Relaxed surfaces of Sc3ZrO6 (P21/m)

Miller indices refer to the conventional cell with roughly a = 8.6 Å, b = 3.1 Å, c = 8.8 Å, beta = 107.0°. A slab's termination, or an adsorbate's site, needn't be the most stable one. Unless it was free, the lattice is the bulk crystal's, which may come from another functional.

A (111) slab (48 O, 24 Sc and 8 Zr atoms), relaxed in r2SCAN:
80
Lattice="9.0597 0 0 -1.3265 9.1756 0 0 0 25.602" pbc="T T F"
Zr 5.552 5.084 7.885
O 7.622 4.585 7.957
O 4.678 6.948 8.03
O 2.785 1.463 8.245
O 3.501 4.577 8.173
O 0.802 7.551 8.194
O 5.489 2.925 8.307
Sc 2.68 6.557 8.645
Sc 1.338 0.14 8.845
Sc 2.038 3.312 8.775
Sc 4.678 1.13 8.9
Sc 7.461 2.702 8.876
Sc -0.57 6.245 8.953
O 0.341 2.111 9.23
O 1.181 5.166 9.236
O 7.417 8.088 9.432
O 6.643 0.727 9.495
O 3.096 8.359 9.643
O 6.198 5.714 9.83
Zr 5.18 7.625 10.048
Zr 4.68 4.017 10.256
O 3.622 5.925 10.563
O 6.791 3.268 10.672
O 1.749 0.254 10.831
O 2.525 3.39 10.789
O 4.45 1.748 10.869
O -0.311 6.368 11.012
Sc 1.548 5.333 11.288
Sc 0.875 2.15 11.392
Sc 6.482 1.356 11.487
Sc -1.177 8.195 11.493
Sc 2.324 8.991 11.472
Sc 7.276 5.068 11.649
O 0.104 3.977 11.921
O 8.384 0.925 12.036
O 6.267 7.018 12.148
O 4.333 8.672 12.107
O 2.061 7.119 12.303
O 5.142 4.506 12.391
Zr 4.113 6.405 12.7
Zr 3.62 2.77 12.901
O 2.591 4.669 13.211
O 5.672 2.056 13.299
O 3.401 0.503 13.495
O 1.466 2.158 13.454
O -0.65 8.251 13.566
O 7.629 5.198 13.681
Sc 0.457 4.108 13.953
Sc 5.409 0.184 14.13
Sc 8.91 0.98 14.109
Sc 1.251 7.82 14.115
Sc 6.858 7.026 14.21
Sc 6.185 3.842 14.314
O 8.044 2.807 14.59
O 3.283 7.427 14.733
O 5.208 5.786 14.813
O 5.984 8.922 14.771
O 0.942 5.907 14.93
O 4.111 3.25 15.039
Zr 3.053 5.159 15.346
Zr 2.553 1.551 15.554
O 1.535 3.462 15.772
O 4.637 0.817 15.959
O 1.09 8.449 16.107
O 0.316 1.087 16.17
O 6.552 4.009 16.366
O 7.392 7.065 16.372
Sc 8.303 2.931 16.649
Sc 0.272 6.474 16.726
Sc 3.056 8.045 16.702
Sc 5.695 5.864 16.827
Sc 6.395 9.036 16.757
Sc 5.053 2.618 16.957
O 2.244 6.251 17.295
O 6.932 1.625 17.408
O 4.232 4.599 17.429
O 4.949 7.713 17.357
O 3.056 2.228 17.572
O 0.111 4.591 17.645
Zr 2.181 4.092 17.717

A (10-3) slab (48 O, 24 Sc and 8 Zr atoms), relaxed in r2SCAN:
80
Lattice="3.1171 0 0 0 24.4355 0 0 0 26.9385" pbc="T T F"
O 0.779 1.972 7.944
O 2.338 17.256 7.999
O 2.338 5.04 8.202
O 2.338 20.155 8.279
O 0.779 8.038 8.628
Sc 0.779 18.375 8.566
Sc 2.338 3.039 8.669
O 0.779 14.105 8.839
O 2.338 23.082 8.768
Sc 2.338 9.232 8.97
Sc 0.779 0.259 9.112
Sc 0.779 5.893 9.169
O 0.779 10.944 9.154
Sc 2.338 15.615 9.222
Zr 0.779 21.385 9.191
Zr 2.338 12.631 9.582
O 2.338 1.332 9.919
O 0.779 16.634 10.104
O 0.779 3.939 10.223
O 0.779 19.388 10.338
O 2.338 6.13 10.702
O 2.338 9.082 10.945
O 2.338 21.511 10.867
O 2.338 14.57 11.415
O 0.779 24.177 11.384
O 2.338 11.767 11.479
Sc 0.779 10.136 11.724
Sc 2.338 19.435 11.705
Zr 2.338 4.214 11.845
Sc 2.338 1.011 11.895
Sc 0.779 16.208 12.121
Sc 0.779 22.321 12.115
O 0.779 2.52 12.329
Zr 0.779 13.104 12.32
Sc 2.338 7.194 12.406
O 2.338 17.533 12.547
O 0.779 5.521 12.781
O 0.779 8.44 12.96
O 0.779 20.249 12.971
O 2.338 22.577 13.433
O 0.779 11.207 13.505
O 2.338 0.91 13.978
O 2.338 13.535 13.967
O 2.338 3.828 14.157
O 0.779 16.251 14.391
Sc 0.779 2.156 14.532
O 2.338 6.83 14.609
Zr 2.338 20.68 14.618
Sc 2.338 11.464 14.823
Sc 2.338 17.577 14.817
Sc 0.779 8.338 15.043
Zr 0.779 5.135 15.094
Sc 0.779 14.35 15.233
Sc 2.338 23.648 15.215
O 0.779 19.215 15.524
O 0.779 22.017 15.459
O 2.338 9.608 15.554
O 0.779 0.267 15.993
O 0.779 12.273 16.072
O 0.779 3.219 16.236
O 2.338 14.396 16.6
O 2.338 5.41 16.715
O 2.338 17.151 16.835
O 0.779 8.018 17.019
Zr 0.779 21.153 17.357
Zr 2.338 12.4 17.748
Sc 0.779 18.17 17.717
Sc 2.338 3.456 17.77
Sc 2.338 9.09 17.827
O 2.338 22.84 17.784
Sc 0.779 0.118 17.968
O 2.338 19.68 18.099
O 0.779 10.703 18.171
O 2.338 1.311 18.31
Sc 0.779 6.31 18.27
Sc 2.338 15.41 18.372
O 0.779 4.309 18.736
O 0.779 13.63 18.66
O 0.779 16.529 18.939
O 2.338 7.378 18.994

A (30-1) slab (48 O, 24 Sc and 8 Zr atoms), relaxed in r2SCAN:
80
Lattice="3.1171 0 0 0 25.0614 0 0 0 25.9839" pbc="T T F"
O 2.338 24.678 7.698
O 0.779 2.643 7.766
O 0.779 12.015 7.925
O 0.779 21.757 7.871
O 0.779 9.159 8.28
O 0.779 6.289 8.377
Sc 2.338 1.537 8.487
Sc 0.779 23.79 8.528
Sc 2.338 7.624 8.614
Zr 2.338 10.853 8.785
O 2.338 15.845 8.796
Sc 0.779 17.408 8.777
O 2.338 18.752 8.795
Sc 2.338 20.964 8.789
Zr 0.779 13.972 8.895
Sc 0.779 4.268 8.954
O 0.779 0.587 9.729
O 2.338 3.346 9.795
O 2.338 22.74 9.942
O 2.338 12.685 10.012
O 0.779 20.476 10.402
O 0.779 10.511 10.462
O 2.338 7.732 10.659
O 0.779 17.43 10.777
O 0.779 14.604 10.942
O 0.779 5.022 10.982
Sc 2.338 15.916 11.154
Zr 2.338 19.219 11.327
Sc 0.779 12.475 11.543
Zr 0.779 22.476 11.609
Sc 0.779 0.618 11.723
Sc 2.338 9.629 11.663
Sc 2.338 3.994 11.824
Sc 0.779 6.848 11.815
O 2.338 24.189 12.022
O 2.338 1.956 12.211
O 2.338 11.455 12.525
O 2.338 21.072 12.493
O 0.779 8.742 12.798
O 2.338 5.94 13.028
O 0.779 18.836 12.955
O 2.338 16.034 13.186
O 0.779 3.704 13.491
O 0.779 13.32 13.459
O 0.779 22.82 13.773
O 0.779 0.587 13.962
Sc 2.338 17.928 14.169
Sc 0.779 20.782 14.16
Sc 0.779 15.146 14.321
Sc 2.338 24.158 14.26
Zr 2.338 2.299 14.375
Sc 2.338 12.301 14.44
Zr 0.779 5.557 14.657
Sc 0.779 8.859 14.83
O 2.338 10.172 15.042
O 2.338 19.753 15.002
O 2.338 7.346 15.207
O 0.779 17.044 15.324
O 2.338 14.264 15.522
O 2.338 4.3 15.582
O 0.779 2.036 16.041
O 0.779 12.091 15.972
O 0.779 21.43 16.189
O 2.338 24.188 16.255
Sc 2.338 20.508 17.03
Zr 2.338 10.804 17.089
Sc 0.779 3.812 17.195
O 0.779 6.023 17.189
Sc 2.338 7.367 17.206
O 0.779 8.931 17.188
Zr 0.779 13.923 17.199
Sc 0.779 17.152 17.37
Sc 2.338 0.985 17.456
Sc 0.779 23.238 17.497
O 2.338 18.486 17.607
O 2.338 15.616 17.704
O 2.338 3.019 18.113
O 2.338 12.761 18.058
O 2.338 22.133 18.218
O 0.779 0.098 18.285

A (10-4) slab (60 O, 30 Sc and 10 Zr atoms), relaxed in r2SCAN:
100
Lattice="3.1171 0 0 0 32.5601 0 0 0 26.5086" pbc="T T F"
O 0.779 7.55 7.528
O 2.338 16.872 7.899
Sc 2.338 8.797 7.957
Sc 0.779 5.649 8.286
O 0.779 10.274 8.43
Zr 2.338 12 8.44
O 0.779 13.655 8.486
O 2.338 19.747 8.499
Sc 0.779 17.913 8.601
O 0.779 25.901 8.642
O 0.779 3.749 9.046
Sc 2.338 15.126 9.002
O 2.338 22.577 9.216
O 2.338 28.908 9.151
O 2.338 5.843 9.461
Zr 0.779 20.866 9.522
Sc 2.338 26.902 9.464
Sc 0.779 24.125 9.665
O 0.779 31.731 9.84
O 0.779 16.151 9.895
O 2.338 8.578 9.958
Sc 0.779 29.645 10.194
Sc 2.338 0.278 10.336
O 2.338 11.469 10.443
Zr 2.338 3.609 10.495
O 0.779 18.845 10.468
O 2.338 25.118 10.563
O 0.779 1.892 10.719
Sc 0.779 9.651 10.662
O 2.338 14.202 11.128
O 0.779 27.677 11.091
O 2.338 20.92 11.238
Sc 2.338 6.671 11.363
O 0.779 4.916 11.5
Zr 0.779 12.592 11.655
Sc 2.338 18.814 11.835
O 2.338 29.845 11.764
O 0.779 7.847 11.928
Sc 0.779 15.609 11.886
O 0.779 23.455 11.956
O 2.338 0.175 12.299
O 2.338 16.87 12.437
O 0.779 10.589 12.515
Sc 2.338 24.699 12.501
Sc 0.779 21.577 12.582
O 2.338 3.061 12.678
Zr 2.338 27.907 12.751
Sc 0.779 1.368 12.975
O 0.779 26.13 13.091
O 0.779 19.493 13.181
O 2.338 12.739 13.328
O 2.338 6.101 13.418
Sc 2.338 30.863 13.534
Zr 0.779 4.325 13.757
O 0.779 29.171 13.83
Sc 2.338 10.654 13.927
Sc 0.779 7.533 14.007
O 2.338 21.642 13.993
O 0.779 15.362 14.072
O 0.779 32.056 14.209
O 2.338 8.776 14.553
Sc 2.338 16.623 14.623
O 2.338 24.385 14.58
O 0.779 2.387 14.744
Sc 0.779 13.417 14.673
Zr 2.338 19.64 14.854
O 2.338 27.315 15.009
Sc 0.779 25.56 15.145
O 0.779 11.311 15.27
O 2.338 4.555 15.418
O 0.779 18.029 15.381
Sc 2.338 22.58 15.846
O 2.338 30.339 15.79
O 0.779 7.114 15.946
O 2.338 13.387 16.041
Zr 0.779 28.622 16.013
O 0.779 20.762 16.065
Sc 0.779 31.954 16.173
Sc 2.338 2.586 16.314
O 2.338 16.081 16.614
O 0.779 23.653 16.551
O 2.338 0.5 16.669
Sc 2.338 8.107 16.844
Sc 0.779 5.329 17.045
Zr 2.338 11.366 16.987
O 0.779 26.388 17.048
O 0.779 9.655 17.293
O 0.779 3.323 17.358
Sc 0.779 17.106 17.507
O 2.338 28.482 17.462
O 2.338 6.33 17.866
Sc 2.338 14.318 17.907
O 0.779 12.484 18.01
O 2.338 18.576 18.023
Zr 0.779 20.232 18.069
O 2.338 21.957 18.079
Sc 2.338 26.583 18.222
O 0.779 15.36 18.609
Sc 0.779 23.434 18.552
O 2.338 24.682 18.981

A (012) slab (60 O, 30 Sc and 10 Zr atoms), relaxed in r2SCAN:
100
Lattice="8.5066 0 0 -2.5549 10.4197 0 0 0 28.4757" pbc="T T F"
O 1.766 5.056 7.455
Sc 0.128 4.406 8.288
O 5.106 4.882 8.613
O 3.845 7.231 8.643
Sc -0.051 7.809 8.77
O 7.488 2.906 8.922
Zr 3.051 5.234 8.92
O -1.905 8.388 8.973
O -0.763 5.959 9.104
Sc 5.482 2.961 9.152
O 3.397 2.955 9.278
O 5.244 0.727 9.499
Sc 3.109 0.938 9.545
O 1.115 0.973 9.645
Sc 5.656 6.661 9.596
Zr 2.857 8.625 9.728
O 0.742 9.259 9.843
O 1.261 4.198 10
O 1.743 6.823 10.038
Sc 6.025 9.817 10.277
Sc 0.108 2.497 10.62
O 3.977 5.428 10.994
O 4.68 8.198 10.977
Sc 0.157 5.777 11.115
O 5.276 3.037 11.157
O 7.546 0.875 11.421
Sc 5.533 0.994 11.535
Zr 3.031 3.415 11.503
O 6.642 6.415 11.496
O 3.366 1.07 11.596
O -0.733 4.054 11.817
O 2.603 9.313 11.933
Sc 0.496 9.394 11.971
O -1.528 9.506 12.034
Zr 2.893 6.924 12.064
Sc 5.753 4.724 12.281
O 0.701 7.364 12.396
O 1.298 2.288 12.482
O 1.88 4.956 12.57
Sc 5.812 7.888 12.73
Sc 0.127 0.679 13.22
O 4.058 3.582 13.467
O 4.649 6.249 13.481
O 5.228 1.181 13.599
Sc 0.201 3.876 13.641
Zr 3.06 1.62 13.871
O 4.968 9.465 13.947
Sc 2.934 9.583 14.037
O 6.688 4.536 14.135
O 0.797 9.649 14.075
O 7.77 2.154 14.34
Sc 0.463 7.527 14.439
O 2.599 7.461 14.4
O -1.571 7.645 14.529
Zr 2.891 5.07 14.604
Sc 5.751 2.814 14.835
O 0.723 5.509 14.877
O 1.302 0.441 14.995
O 1.894 3.108 15.008
Sc 5.825 6.011 15.256
Sc 6.092 9.222 15.746
O 4.072 1.734 15.906
O 4.653 4.402 15.993
O 2.695 9.745 16.08
Sc 0.198 1.966 16.195
O 4.925 7.604 16.442
Zr 0.503 10.185 16.411
Sc 2.901 7.716 16.505
O 0.794 7.797 16.543
O 6.685 2.636 16.659
O 2.586 5.62 16.879
Sc 0.418 5.695 16.941
O 7.816 0.274 16.979
Zr 2.921 3.275 16.973
O 6.912 5.815 17.055
O 0.676 3.653 17.318
Sc 5.794 0.913 17.361
O 1.975 1.262 17.482
O -1.283 8.912 17.498
Sc 5.844 4.193 17.856
Sc 5.879 7.293 18.199
O 1.654 10.286 18.438
O 4.691 2.492 18.476
O 2.655 7.851 18.633
Zr 0.539 8.485 18.748
O 4.836 5.717 18.831
Sc 0.296 0.028 18.88
Sc 2.843 5.752 18.931
O 0.708 5.963 18.977
O 2.555 3.735 19.198
Sc 0.47 3.729 19.323
O 6.715 0.731 19.371
O 5.301 8.722 19.502
Zr 2.901 1.456 19.556
O 6.97 3.783 19.554
Sc 3.447 9.3 19.705
O -0.448 9.879 19.832
O 0.846 1.808 19.863
Sc 5.823 2.284 20.188
O 4.185 1.634 21.021

A (31-1) slab (60 O, 30 Sc and 10 Zr atoms), relaxed in r2SCAN:
100
Lattice="9.271 0 0 -3.7827 11.3879 0 0 0 26.4252" pbc="T T F"
Sc 6.641 4.594 7.803
O 5.811 2.665 7.906
O 6.831 6.581 7.858
O 2.127 2.597 7.986
O -0.865 3.503 7.955
O 4.739 5.018 8.474
Sc 4.903 7.133 8.604
Sc 0.92 4.091 8.665
O 4.955 9.16 8.75
Zr 4.041 3.008 8.829
O 2.95 7.448 9.198
Sc 1.259 1.222 9.37
Zr 7.39 2.421 9.504
Sc 3.032 9.494 9.497
Sc -1.468 6.762 9.633
O 6.786 0.306 9.697
O 0.318 5.704 9.798
O 7.065 4.655 9.895
O -1.382 8.716 9.896
O 2.81 4.427 9.972
O 3.084 1.568 10.197
O 1.149 9.775 10.17
O 0.52 2.937 10.26
O 5.848 7.029 10.45
O 5.438 2.588 10.493
Sc 6.019 9.209 10.484
Sc 4.795 0.306 10.638
Sc 2.168 6.291 10.639
Zr 5.086 4.87 10.828
O -3.137 11.271 10.784
O 3.994 9.491 11.301
Sc 7.866 0.215 11.508
Sc -0.215 8.9 11.53
Sc 2.229 3.129 11.565
Zr -0.71 4.516 11.603
O 7.813 2.349 11.775
O -1.069 6.701 11.903
O 3.939 6.441 12.014
O 1.424 7.671 12.017
O -0.33 10.894 12.05
O 5.919 0.443 12.315
O 1.485 4.988 12.319
O 4.032 3.74 12.368
O 6.568 4.666 12.51
O -2.339 9.061 12.495
Sc 5.736 2.501 12.65
Sc -2.26 11.182 12.723
Zr 6.186 6.863 12.808
Sc 3.267 8.271 12.794
O 1.526 1.909 13.023
O 8.793 0.146 13.402
Sc 3.269 5.171 13.631
Zr 0.35 6.579 13.617
Sc -0.474 2.26 13.702
Sc 0.8 10.941 13.775
O -0.396 4.382 13.93
O -0.032 8.776 13.915
O 4.4 1.612 14.11
O 5.051 8.454 14.106
O 2.504 9.703 14.057
O 6.867 2.548 14.375
O 5.112 5.771 14.408
O 2.597 7.002 14.411
O -1.666 6.741 14.522
O -1.277 11.094 14.65
Zr -2.024 8.927 14.823
Sc 2.453 1.839 14.917
Sc 6.751 4.543 14.895
Sc 4.307 10.314 14.86
O 2.543 3.951 15.124
O 0.402 2.171 15.641
Zr 1.451 8.572 15.597
Sc 5.523 1.748 15.787
Sc 4.368 7.151 15.787
Sc 0.517 4.233 15.941
O 1.098 10.855 15.932
O 0.688 6.414 15.976
O 7.235 0.486 16.228
O -3.254 10.505 16.165
O 5.388 3.668 16.255
O -1.352 4.726 16.529
O -0.529 8.787 16.53
O 3.726 9.015 16.453
O 6.218 7.739 16.628
O 3.533 1.749 16.728
Sc -1.267 6.68 16.793
Sc 3.504 3.949 16.928
Zr -0.854 11.021 16.921
Sc -0.211 0.832 17.055
O 3.586 5.994 17.227
Zr 2.495 10.435 17.596
O 1.581 4.282 17.675
Sc 1.633 6.31 17.821
Sc 5.617 9.351 17.761
O 1.798 8.424 17.951
O 4.409 10.846 18.44
O -1.869 9.94 18.47
O 0.725 10.777 18.519
O -0.295 6.861 18.568
Sc -0.105 8.849 18.622

A (10-1) slab (24 O, 12 Sc and 4 Zr atoms), relaxed in r2SCAN with the first 15 atoms held:
40
Lattice="3.1171 0 0 0 10.2533 0 0 0 27.7068" pbc="T T F"
Zr 2.338 9.182 11.162
Sc 0.779 4.087 11.441
O 2.338 2.672 11.885
O 0.779 7.959 12.413
Sc 2.338 6.544 12.857
Zr 0.779 1.449 13.136
O 2.338 10.058 13.187
O 0.779 5.188 13.28
O 2.338 2.746 14.427
Sc 0.779 8.902 14.441
O 2.338 7.561 14.65
Sc 0.779 4.126 15.019
O 0.779 0.613 15.196
O 2.338 5.08 16.029
Sc 2.338 1.567 16.206
O 2.338 2.467 7.429
O 2.338 7.924 7.549
Sc 0.779 3.52 7.767
Sc 0.779 9.008 8.134
O 0.779 5.43 8.311
Sc 2.338 6.484 9.074
O 2.338 10.1 9.09
O 0.779 2.944 9.688
O 0.779 7.914 9.845
Sc 2.338 1.653 9.964
O 2.338 5.443 10.982
O 0.779 0.554 11.137
O 0.779 8.39 16.626
Sc 2.338 7.045 16.746
O 0.779 2.937 16.777
O 0.779 5.929 17.944
O 2.338 0.514 17.954
Zr 2.338 4.225 18.156
Sc 0.779 9.447 18.494
O 2.338 8.016 19.034
O 0.779 2.97 19.292
Sc 2.338 1.566 19.742
Zr 0.779 6.679 19.914
O 2.338 5.273 19.994
O 0.779 0.338 20.185

A (20-3) slab (48 O, 24 Sc and 8 Zr atoms), relaxed in r2SCAN:
80
Lattice="3.1171 0 0 0 26.3703 0 0 0 25.421" pbc="T T F"
O 2.338 7.074 7.602
O 2.338 19.903 7.652
O 2.338 17.095 7.839
Sc 0.779 18.642 7.793
O 0.779 1.412 7.96
Sc 2.338 0.257 8.216
O 0.779 4.154 8.153
O 2.338 14.308 8.417
Sc 0.779 7.99 8.465
Sc 2.338 5.248 8.605
Zr 2.338 23.59 8.799
Zr 0.779 15.726 8.865
O 2.338 11.524 9.053
O 0.779 25.217 9.071
Sc 0.779 12.717 9.287
O 0.779 22.128 9.367
Sc 0.779 2.656 9.636
Sc 2.338 20.649 9.577
O 2.338 8.771 9.69
O 0.779 19.229 9.775
O 0.779 6.535 9.858
O 2.338 0.889 10.172
O 2.338 3.839 10.228
O 2.338 16.646 10.363
O 0.779 14.427 10.593
Sc 2.338 10.414 10.91
O 2.338 24.021 10.884
O 0.779 11.709 11.157
Zr 0.779 25.746 11.163
Sc 0.779 17.832 11.267
Zr 2.338 7.331 11.386
O 2.338 21.281 11.637
O 0.779 8.861 11.823
Sc 2.338 15.039 11.823
Sc 0.779 22.625 11.831
Sc 2.338 4.265 12.237
O 0.779 5.855 12.244
O 0.779 2.951 12.297
O 2.338 18.526 12.453
O 2.338 0.242 12.68
O 0.779 16.27 12.741
O 0.779 24.356 12.968
O 2.338 13.561 13.124
O 2.338 10.656 13.177
Sc 0.779 12.247 13.184
Sc 0.779 1.473 13.598
O 2.338 7.651 13.598
Sc 2.338 20.257 13.59
O 0.779 21.602 13.784
Zr 0.779 9.181 14.035
Sc 2.338 25.05 14.154
O 2.338 4.803 14.264
Zr 2.338 17.136 14.258
Sc 0.779 6.098 14.511
O 0.779 18.861 14.537
O 2.338 2.085 14.828
O 0.779 26.236 15.058
O 0.779 12.673 15.193
O 0.779 15.623 15.249
O 2.338 9.977 15.563
O 2.338 23.653 15.646
O 0.779 7.741 15.731
Sc 2.338 13.856 15.785
Sc 0.779 22.233 15.844
Sc 2.338 3.795 16.134
O 2.338 20.754 16.054
O 2.338 17.665 16.35
O 0.779 4.988 16.368
Zr 2.338 0.786 16.556
Zr 0.779 19.292 16.622
Sc 0.779 11.264 16.816
O 0.779 2.204 17.004
Sc 2.338 8.522 16.956
Sc 0.779 16.255 17.205
O 2.338 12.358 17.268
O 2.338 15.1 17.461
Sc 2.338 24.24 17.628
O 0.779 25.788 17.582
O 0.779 9.438 17.819
O 0.779 22.98 17.769

A (10-2) slab (36 O, 18 Sc and 6 Zr atoms), relaxed in r2SCAN:
60
Lattice="3.1171 0 0 0 16.6958 0 0 0 26.4005" pbc="T T F"
Sc 2.338 6.769 7.533
O 0.779 7.95 7.491
O 0.779 2.249 7.672
Zr 2.338 3.778 7.655
O 0.779 16.178 7.835
Sc 2.338 0.681 7.978
O 2.338 13.413 7.993
O 0.779 5.288 8.211
O 0.779 10.556 8.193
Sc 2.338 11.579 8.804
Sc 0.779 14.362 8.814
Sc 0.779 8.874 9.351
O 2.338 7.084 9.619
O 2.338 3.85 9.776
O 2.338 1.117 9.932
O 2.338 9.91 10.212
O 0.779 12.687 10.217
O 2.338 14.921 10.279
Zr 0.779 5.492 10.37
Sc 0.779 2.324 10.501
Zr 2.338 13.255 11.722
Sc 2.338 16.315 11.732
O 0.779 3.846 11.888
O 0.779 0.94 12.047
O 2.338 6.081 12.032
O 0.779 8.783 12.244
Sc 2.338 10.065 12.237
O 0.779 14.706 12.401
O 0.779 11.665 12.465
Sc 2.338 4.234 13.226
Sc 0.779 7.057 13.174
O 2.338 16.323 13.936
O 2.338 13.282 13.999
Sc 0.779 1.227 14.163
O 2.338 2.508 14.157
O 0.779 5.211 14.368
O 2.338 10.352 14.354
O 2.338 7.445 14.513
Sc 0.779 11.673 14.669
Zr 0.779 14.733 14.678
Sc 2.338 8.968 15.899
Zr 2.338 5.8 16.03
O 0.779 13.066 16.122
O 0.779 1.382 16.189
O 2.338 15.301 16.183
O 0.779 10.175 16.468
O 0.779 7.442 16.625
O 0.779 4.207 16.782
Sc 2.338 2.418 17.05
Sc 2.338 13.626 17.587
Sc 0.779 16.408 17.597
O 2.338 0.736 18.208
O 2.338 6.004 18.19
Sc 0.779 10.611 18.423
O 0.779 14.575 18.407
O 2.338 11.81 18.565
Zr 0.779 7.513 18.745
O 2.338 9.043 18.729
O 2.338 3.342 18.91
Sc 0.779 4.522 18.867

A (310) slab (60 O, 30 Sc and 10 Zr atoms), relaxed in r2SCAN:
100
Lattice="8.7312 0 0 2.4892 12.394 0 0 0 25.1743" pbc="T T F"
O 2.48 2.928 7.673
Sc 9.535 4.031 8.027
O 5.877 7.791 8.038
O 3.325 9.837 8.235
Sc 6.321 5.883 8.286
Sc 3.837 7.873 8.446
O 6.176 3.794 8.462
O 8.344 5.6 8.563
O 4.277 5.697 8.551
O 1.756 7.763 8.559
O 8.016 9.711 8.61
Sc 10.029 9.732 8.6
O 5.274 11.995 8.563
Zr 7.001 1.842 8.656
O 9.502 12.13 8.668
Sc 1.81 1.222 8.807
O 4.931 1.536 8.826
Zr 3.995 3.572 8.872
Sc 7.244 11.543 8.946
O 8.804 3.005 9.569
O 2.151 4.858 9.58
Sc 6.707 8.47 9.761
Sc 9.653 6.545 9.882
Sc 4.101 10.635 9.859
O 2.864 2.291 10.248
O 6.065 10.281 10.213
O 0.776 0.109 10.303
O 6.272 6.168 10.38
O 4.379 8.156 10.373
O 10.482 10.107 10.543
Zr 7.097 4.135 10.567
Sc 9.928 12.059 10.712
O 6.911 1.84 10.765
Zr 4.006 5.925 10.818
O 4.958 3.809 10.858
O 8.329 7.815 10.876
O 7.878 11.958 10.865
Sc 4.688 1.499 11.035
Sc 1.479 3.575 11.094
O 8.873 5.231 11.535
O 2.273 7.217 11.601
Sc 9.721 8.843 12.002
Sc 6.539 10.784 12.111
O 3.379 0.396 12.225
Sc 1.342 0.266 12.33
O 2.849 4.639 12.25
O 4.352 10.56 12.332
O 6.227 8.535 12.428
O 0.755 2.31 12.503
Zr 7.119 6.5 12.47
O 7.977 0.042 12.671
O 4.993 6.211 12.746
Zr 4.101 8.246 12.704
Sc 7.39 2.086 12.844
O 6.868 4.186 12.842
O 5.352 1.956 12.95
O 8.371 10.106 12.924
Sc 4.681 3.961 13.063
Sc 1.499 5.903 13.172
O 8.947 7.529 13.573
O 2.348 9.515 13.64
Sc 4.044 0.853 14.139
Sc 9.741 11.171 14.08
O 3.342 2.787 14.31
O 2.891 6.93 14.299
O 6.263 10.936 14.316
O 1.82 0.512 14.41
Zr 7.214 8.82 14.356
Sc 1.292 2.687 14.462
O 9.47 4.639 14.631
Zr 4.124 10.611 14.608
O 6.841 6.59 14.801
O 4.949 8.577 14.795
O 5.867 0.061 14.926
O 7.956 2.243 14.871
O 5.156 4.464 14.961
Sc 7.119 4.11 15.315
Sc 10.299 8.2 15.293
Sc 4.514 6.276 15.414
O 9.07 9.888 15.594
O 2.417 11.741 15.606
Sc 3.976 3.203 16.229
O 3.8 0.815 16.349
Zr 7.226 11.173 16.302
Sc 6.921 1.129 16.368
Zr 1.731 0.51 16.519
O 1.719 2.615 16.507
O 5.947 2.751 16.611
Sc 1.191 5.013 16.574
O 3.205 5.035 16.565
O 9.464 6.983 16.615
O 6.944 9.049 16.623
O 2.876 9.146 16.612
Sc 7.384 6.872 16.728
O 5.045 10.952 16.712
O 7.896 4.909 16.939
Sc 4.899 8.862 16.888
O 5.344 6.955 17.136
Sc 10.416 10.714 17.147
O 8.741 11.818 17.501

A (102) slab (48 O, 24 Sc and 8 Zr atoms), relaxed in r2SCAN with the first 40 atoms held:
80
Lattice="3.1171 0 0 0 21.2748 0 0 0 30.2916" pbc="T T F"
O 2.338 15.646 11.96
Sc 2.338 8.252 12.125
O 2.338 2.776 12.16
O 2.338 0.309 12.777
Sc 0.779 17.118 12.821
Sc 2.338 4.766 12.93
O 2.338 11.664 12.875
O 0.779 19.314 12.868
Zr 2.338 13.855 13.25
O 0.779 8.956 13.358
O 2.338 6.692 13.595
Zr 0.779 1.793 13.703
Sc 0.779 10.883 14.023
O 0.779 3.984 14.078
O 2.338 17.609 14.085
Sc 2.338 19.805 14.133
O 0.779 15.34 14.177
Sc 0.779 7.396 14.828
O 0.779 12.873 14.793
O 0.779 0.002 14.993
O 2.338 2.195 15.298
O 2.338 10.6 15.499
Sc 2.338 16.076 15.463
O 2.338 8.133 16.115
Sc 0.779 3.668 16.159
O 0.779 5.863 16.206
O 2.338 19.488 16.213
Sc 2.338 12.59 16.268
Zr 2.338 0.405 16.588
O 0.779 16.78 16.697
O 2.338 14.517 16.933
Zr 0.779 9.617 17.042
O 2.338 4.159 17.423
O 0.779 11.808 17.417
Sc 0.779 18.707 17.361
O 0.779 1.889 17.515
Sc 2.338 6.354 17.471
O 0.779 20.697 18.131
Sc 0.779 15.22 18.167
O 0.779 7.827 18.332
O 0.779 19.621 8.448
O 2.338 7.811 8.777
Sc 2.338 21.16 8.826
O 2.338 14.871 9.203
Sc 2.338 18.429 9.396
O 2.338 4.006 9.489
Sc 0.779 9.059 9.488
O 0.779 11.29 9.514
O 0.779 1.007 9.799
Zr 2.338 6.054 9.913
Zr 0.779 15.183 10.353
O 0.779 17.315 10.353
Sc 0.779 3.115 10.526
O 2.338 20.036 10.526
Sc 2.338 11.739 10.66
O 2.338 9.686 10.768
O 0.779 7.465 10.958
O 0.779 5.025 11.485
O 0.779 13.436 11.52
Sc 0.779 20.911 11.547
Sc 2.338 2.562 18.744
O 2.338 10.037 18.772
O 2.338 18.447 18.806
O 2.338 16.007 19.334
O 0.779 13.787 19.523
Sc 0.779 11.734 19.631
O 0.779 3.437 19.766
Sc 2.338 20.358 19.765
O 2.338 6.157 19.939
Zr 2.338 8.29 19.939
Zr 0.779 17.419 20.379
O 2.338 1.191 20.493
O 2.338 12.183 20.777
Sc 2.338 14.414 20.804
O 0.779 19.467 20.803
Sc 0.779 5.044 20.895
O 0.779 8.601 21.089
Sc 0.779 2.313 21.466
O 0.779 15.662 21.515
O 2.338 3.851 21.844
